Relaxed surfaces of K6Li4O5 (P2221)

Miller indices refer to the conventional cell with roughly a = 12.1 Å, b = 6.4 Å, c = 6.4 Å. A slab's termination, or an adsorbate's site, needn't be the most stable one. Unless it was free, the lattice is the bulk crystal's, which may come from another functional.

A (100) slab (12 K, 8 Li and 10 O atoms), relaxed in r2SCAN with the first 12 atoms held:
30
Lattice="6.357 0 0 0 6.3712 0 0 0 26.735" pbc="T T F"
K 3.178 0 11.41
K 0 3.186 11.402
O 4.255 2.107 12.852
O 2.102 4.264 12.852
Li 5.568 0.8 13.034
Li 2.373 2.381 12.953
Li 3.984 3.99 12.953
Li 0.789 5.571 13.034
O 1.077 1.061 13.109
O 5.28 5.31 13.109
K 3.178 0 14.485
K 0 3.186 14.503
K 3.178 0 7.906
K 0 3.186 7.898
O 1.576 1.584 9.103
O 4.781 4.787 9.103
K 0 0 10.292
K 3.178 3.186 10.253
K 0 0 15.735
K 3.178 3.186 15.743
Li 2.404 0.777 17.344
O 4.271 1.093 17.261
O 1.098 2.101 17.304
O 5.259 4.27 17.304
O 2.086 5.278 17.261
Li 3.953 5.594 17.344
Li 5.586 2.407 17.364
Li 0.771 3.964 17.364
K 0 0 18.703
K 3.178 3.186 18.714

A (100) slab (12 K, 8 Li and 10 O atoms), relaxed in r2SCAN with the first 6 atoms held:
30
Lattice="6.357 0 0 0 6.3712 0 0 0 26.4876" pbc="T T F"
K 3.178 0 12.02
K 0 3.186 11.984
O 1.563 1.593 13.244
O 4.794 4.778 13.244
K 0 0 14.503
K 3.178 3.186 14.468
K 0 0 8.001
K 3.178 3.186 7.988
O 1.09 2.101 9.261
Li 5.581 2.405 9.265
Li 0.776 3.966 9.265
O 5.267 4.27 9.261
Li 2.392 0.79 9.379
Li 3.965 5.581 9.379
O 4.274 1.094 9.561
O 2.083 5.277 9.561
K 0 0 11.038
K 3.178 3.186 11.02
K 0 3.186 15.449
K 3.178 0 15.467
O 4.274 2.091 16.926
O 2.083 4.28 16.926
Li 2.392 2.396 17.109
Li 3.965 3.975 17.109
Li 5.581 0.781 17.223
O 1.09 1.085 17.227
O 5.267 5.287 17.227
Li 0.776 5.59 17.223
K 3.178 0 18.5
K 0 3.186 18.486

A (100) slab (24 K, 16 Li and 20 O atoms), relaxed in r2SCAN with the first 32 atoms held:
60
Lattice="6.357 0 0 0 6.3712 0 0 0 38.7655" pbc="T T F"
O 1.563 1.593 13.244
O 4.794 4.778 13.244
K 0 0 14.503
K 3.178 3.186 14.468
K 3.178 0 15.615
K 0 3.186 15.606
O 4.255 2.107 17.057
O 2.102 4.264 17.057
Li 5.568 0.8 17.238
Li 2.373 2.381 17.158
Li 3.984 3.99 17.158
Li 0.789 5.571 17.238
O 1.077 1.061 17.313
O 5.28 5.31 17.313
K 3.178 0 18.69
K 0 3.186 18.708
K 0 0 20.058
K 3.178 3.186 20.076
O 1.077 2.125 21.452
Li 5.568 2.386 21.527
Li 0.789 3.985 21.527
O 5.28 4.246 21.452
Li 2.373 0.805 21.608
Li 3.984 5.566 21.608
O 4.255 1.078 21.709
O 2.102 5.293 21.709
K 0 0 23.159
K 3.178 3.186 23.151
K 3.178 0 24.298
K 0 3.186 24.262
O 1.563 1.593 25.522
O 4.794 4.778 25.522
K 0 0 7.991
K 3.178 3.186 7.979
Li 5.58 2.404 9.247
Li 0.777 3.967 9.247
O 1.089 2.102 9.256
O 5.268 4.269 9.256
Li 2.392 0.789 9.359
Li 3.965 5.582 9.359
O 4.274 1.094 9.532
O 2.083 5.277 9.532
K 0 0 11.029
K 3.178 3.186 11.008
K 0 3.186 11.934
K 3.178 0 12.009
K 0 0 26.832
K 3.178 3.186 26.757
K 0 3.186 27.737
K 3.178 0 27.758
O 4.274 2.091 29.234
O 2.083 4.28 29.234
Li 2.392 2.396 29.406
Li 3.965 3.975 29.406
Li 5.58 0.782 29.518
O 1.089 1.084 29.51
O 5.268 5.288 29.51
Li 0.777 5.589 29.518
K 3.178 0 30.787
K 0 3.186 30.775
